Relaxed structures: Fddd Ag2SO4(011) on P4/nmm LaOF(100)

1 cell of Ag2SO4(011) on 2 of LaOF(100), with [100] along [001]; the film is strained by +0.4% and +0.2% in the plane and −0.5% along its normal. The learned potential PET-MAD placed the film on the substrate, for up to three pairs of terminations. DFT then relaxed up to 6 Å on each side of the interface, with the rest of the substrate held and the rest of the film rigid, and the same atoms of each slab alone.

The interface (20 Ag, 18 F, 18 La, 58 O and 10 S atoms), relaxed in r2SCAN+rVV10:
124
Lattice="0 5.7971 0 -8.1174 0 0 0 0 50.4" pbc="T T F"
O -8.114 0.122 6.912
O -4.055 0.122 6.912
La -6.089 1.296 7.001
La -2.03 1.296 7.001
F -8.111 2.889 6.984
F -4.052 2.889 6.984
La -4.059 4.572 8.841
La -0.001 4.572 8.841
O -6.089 0.053 8.91
O -2.031 0.053 8.91
F -6.088 2.913 8.932
F -2.029 2.913 8.932
La -6.09 1.248 10.998
La -2.031 1.248 10.998
F -4.058 2.899 10.964
F 0 2.899 10.964
O -4.059 5.788 10.958
O 0 5.788 10.958
O -6.088 0 13
O -2.029 0 13
F -6.088 2.899 13
F -2.029 2.899 13
La -4.059 4.543 13
La 0 4.543 13
O -4.059 0 15.03
O 0 0 15.03
La -6.088 1.254 15.03
La -2.029 1.254 15.03
F -4.059 2.899 15.03
F 0 2.899 15.03
O -6.088 0 17.059
O -2.029 0 17.059
F -6.088 2.899 17.059
F -2.029 2.899 17.059
La -4.059 4.543 17.059
La 0 4.543 17.059
O -4.053 0.003 19.091
O -0.005 0 19.102
La -6.087 1.258 19.077
La -2.031 1.263 19.096
F -4.059 2.904 19.094
F 0 2.901 19.073
O -6.074 0.017 21.133
F -6.118 2.911 21.07
F -2.002 2.909 21.088
La -4.046 4.543 21.147
La -0.008 4.536 21.14
O -2.043 0.035 21.175
F -4.054 2.713 22.797
F -0.021 2.784 22.951
La -6.064 1.312 23.06
O -8.097 0.041 23.154
La -2.02 1.274 23.177
O -4.071 5.768 23.258
Ag -4.59 4.526 24.9
Ag -7.864 4.729 24.878
O -2.843 2.522 25.304
O -6.634 1.651 25.469
O -1.676 0.555 26.024
S -2.761 1.519 26.403
O -4.025 0.784 26.56
S -6.657 2.559 26.624
O -7.871 3.426 26.557
O -5.433 3.427 26.623
O -2.428 2.212 27.686
Ag -1.559 4.563 27.724
O -6.688 1.812 27.896
Ag -5.568 5.441 27.938
Ag -0.628 1.242 28.977
Ag -4.472 2.645 29.067
O -3.413 4.756 29.195
O -7.496 5.005 29.199
O -4.778 0.635 30.29
O -0.678 3.283 30.281
S -7.595 4.145 30.414
S -3.554 5.598 30.419
O -6.371 3.31 30.543
O -2.353 0.662 30.551
O -3.653 4.742 31.628
O -7.725 4.99 31.627
Ag -6.465 1.262 31.842
Ag -2.394 2.703 31.835
Ag -5.558 4.139 32.933
Ag -1.494 5.587 32.927
O -0.233 1.855 33.141
O -4.303 2.101 33.14
O -5.604 0.384 34.217
O -1.587 3.534 34.226
S -4.404 1.246 34.35
S -0.363 2.7 34.355
O -3.18 0.412 34.479
O -7.279 3.561 34.487
O -0.462 1.844 35.564
O -4.534 2.091 35.563
Ag -3.273 4.161 35.778
Ag -7.32 5.602 35.771
Ag -2.367 1.241 36.87
Ag -6.42 2.688 36.863
O -5.159 4.753 37.078
O -1.112 5 37.077
O -6.513 0.635 38.162
O -2.413 3.283 38.153
S -1.212 4.145 38.286
S -5.289 5.598 38.291
O -4.087 0.662 38.423
O -8.106 3.31 38.416
O -5.396 4.745 39.505
O -1.337 4.989 39.504
Ag -0.014 1.217 39.789
Ag -4.065 2.744 39.782
Ag -7.292 3.963 40.786
Ag -3.238 5.756 40.781
O -5.912 1.909 41.028
O -1.865 2.009 41.024
O -7.276 0.251 42.146
O -3.216 3.668 42.149
S -6.089 1.133 42.297
S -2.033 2.781 42.298
O -4.882 0.272 42.503
O -0.823 3.637 42.504
Ag -5.461 4.017 43.071
Ag -1.402 5.691 43.066
O -2.221 1.868 43.435
O -6.276 2.043 43.439

The strained slab of Fddd Ag2SO4(011) alone (20 Ag, 40 O and 10 S atoms), relaxed in r2SCAN+rVV10:
70
Lattice="0 5.7971 0 -8.1174 0 0 0 0 32" pbc="T T F"
O -6.627 1.962 6.934
O -2.596 2.106 6.915
Ag -3.421 4.082 7.296
Ag -7.448 5.773 7.287
O -3.982 0.35 7.883
O -8.014 3.72 7.892
S -2.766 1.203 8.065
S -6.822 2.84 8.099
O -1.579 0.319 8.201
O -5.622 3.696 8.3
O -7.031 2.031 9.343
O -2.916 1.986 9.336
Ag -5.617 0.006 9.583
Ag -1.55 4.052 9.577
Ag -0.748 1.214 10.58
Ag -4.771 2.732 10.588
O -3.45 4.768 10.851
O -7.507 5.008 10.852
O -4.799 0.645 11.944
O -0.699 3.293 11.936
S -7.616 4.155 12.069
S -3.575 5.609 12.074
O -2.373 0.673 12.206
O -6.392 3.32 12.198
O -3.674 4.752 13.283
O -7.746 5 13.282
Ag -6.486 1.272 13.497
Ag -2.415 2.713 13.49
Ag -5.579 4.149 14.588
Ag -1.514 5.597 14.582
O -0.254 1.865 14.796
O -4.324 2.112 14.795
O -5.625 0.394 15.872
O -1.608 3.544 15.881
S -4.425 1.256 16.005
S -0.383 2.71 16.01
O -3.201 0.422 16.134
O -7.299 3.571 16.142
O -0.483 1.854 17.219
O -4.554 2.102 17.218
Ag -3.294 4.171 17.433
Ag -7.341 5.612 17.426
Ag -2.387 1.251 18.524
Ag -6.441 2.698 18.518
O -5.18 4.764 18.733
O -1.132 5.01 18.731
O -6.534 0.645 19.817
O -2.433 3.293 19.808
S -1.233 4.155 19.941
S -5.309 5.609 19.946
O -4.108 0.673 20.078
O -0.009 3.32 20.07
O -5.417 4.756 21.16
O -1.358 5 21.158
Ag -0.035 1.227 21.444
Ag -4.085 2.754 21.437
Ag -7.313 3.973 22.44
Ag -3.259 5.766 22.436
O -5.933 1.919 22.682
O -1.886 2.019 22.679
O -7.296 0.262 23.801
O -3.237 3.678 23.804
S -6.11 1.143 23.952
S -2.053 2.792 23.953
O -4.903 0.282 24.158
O -0.844 3.647 24.158
Ag -5.481 4.027 24.726
Ag -1.423 5.702 24.721
O -2.242 1.878 25.09
O -6.297 2.053 25.093
